Relaxed structures: KAgF2

In KAgF2, every K atom was replaced by Li, Na or Cu. Each began in the structure of KAgF2, and the atoms and the lattice relaxed within its symmetry.

KAgF2 (Pmma), relaxed in vdW-DF3-opt2 (Quantum ESPRESSO):
{"group": "Pmma", "cell": {"a": 6.238, "b": 3.409, "c": 6.164}, "sites": [["Ag", "2e", 0.25, 0, 0.6796], ["F", "2a", 0, 0, 0], ["F", "2d", 0, 0.5, 0.5], ["K", "2f", 0.25, 0.5, 0.1742]]}

KAgF2 (Pmma), relaxed in PBEsol+D3 (GPAW):
{"group": "Pmma", "cell": {"a": 6.15, "b": 3.355, "c": 6.08}, "sites": [["Ag", "2e", 0.25, 0, 0.6805], ["F", "2a", 0, 0, 0], ["F", "2d", 0, 0.5, 0.5], ["K", "2f", 0.25, 0.5, 0.1745]]}

LiAgF2 (Pmma), unstable to distortion according to a learned potential, relaxed in PBEsol (VASP):
{"group": "Pmma", "cell": {"a": 5.705, "b": 2.927, "c": 6.191}, "sites": [["Ag", "2e", 0.25, 0, 0.6764], ["F", "2a", 0, 0, 0], ["F", "2d", 0, 0.5, 0.5], ["Li", "2f", 0.25, 0.5, 0.087]]}

LiAgF2 (Pmma), unstable to distortion according to a learned potential, relaxed in vdW-DF3-opt2 (Quantum ESPRESSO):
{"group": "Pmma", "cell": {"a": 5.774, "b": 2.982, "c": 6.169}, "sites": [["Ag", "2e", 0.25, 0, 0.6743], ["F", "2a", 0, 0, 0], ["F", "2d", 0, 0.5, 0.5], ["Li", "2f", 0.25, 0.5, 0.0937]]}

NaAgF2 (Pmma), relaxed in PBEsol (VASP):
{"group": "Pmma", "cell": {"a": 5.908, "b": 3.2, "c": 5.795}, "sites": [["Ag", "2e", 0.25, 0, 0.6783], ["F", "2a", 0, 0, 0], ["F", "2d", 0, 0.5, 0.5], ["Na", "2f", 0.25, 0.5, 0.1686]]}

NaAgF2 (Pmma), relaxed in vdW-DF3-opt2 (Quantum ESPRESSO):
{"group": "Pmma", "cell": {"a": 5.961, "b": 3.247, "c": 5.816}, "sites": [["Ag", "2e", 0.25, 0, 0.6756], ["F", "2a", 0, 0, 0], ["F", "2d", 0, 0.5, 0.5], ["Na", "2f", 0.25, 0.5, 0.1678]]}

CuAgF2 (Pmma), unstable to distortion according to a learned potential, relaxed in PBEsol (VASP):
{"group": "Pmma", "cell": {"a": 6.663, "b": 2.918, "c": 4.96}, "sites": [["Ag", "2e", 0.25, 0, 0.6651], ["Cu", "2f", 0.25, 0.5, 0.1698], ["F", "2a", 0, 0, 0], ["F", "2d", 0, 0.5, 0.5]]}

CuAgF2 (Pmma), unstable to distortion according to a learned potential, relaxed in vdW-DF3-opt2 (Quantum ESPRESSO):
{"group": "Pmma", "cell": {"a": 6.651, "b": 2.969, "c": 5.051}, "sites": [["Ag", "2e", 0.25, 0, 0.666], ["Cu", "2f", 0.25, 0.5, 0.1727], ["F", "2a", 0, 0, 0], ["F", "2d", 0, 0.5, 0.5]]}

CuAgF2 (Pmma), unstable to distortion according to a learned potential, relaxed in PBEsol+D3 (GPAW) (doubtful: it relaxed to a cell whose proportions differ from the given one's by over 8%):
{"group": "Pmma", "cell": {"a": 6.4, "b": 2.834, "c": 5.283}, "sites": [["Ag", "2e", 0.25, 0, 0.6887], ["Cu", "2f", 0.25, 0.5, 0.1987], ["F", "2a", 0, 0, 0], ["F", "2d", 0, 0.5, 0.5]]}
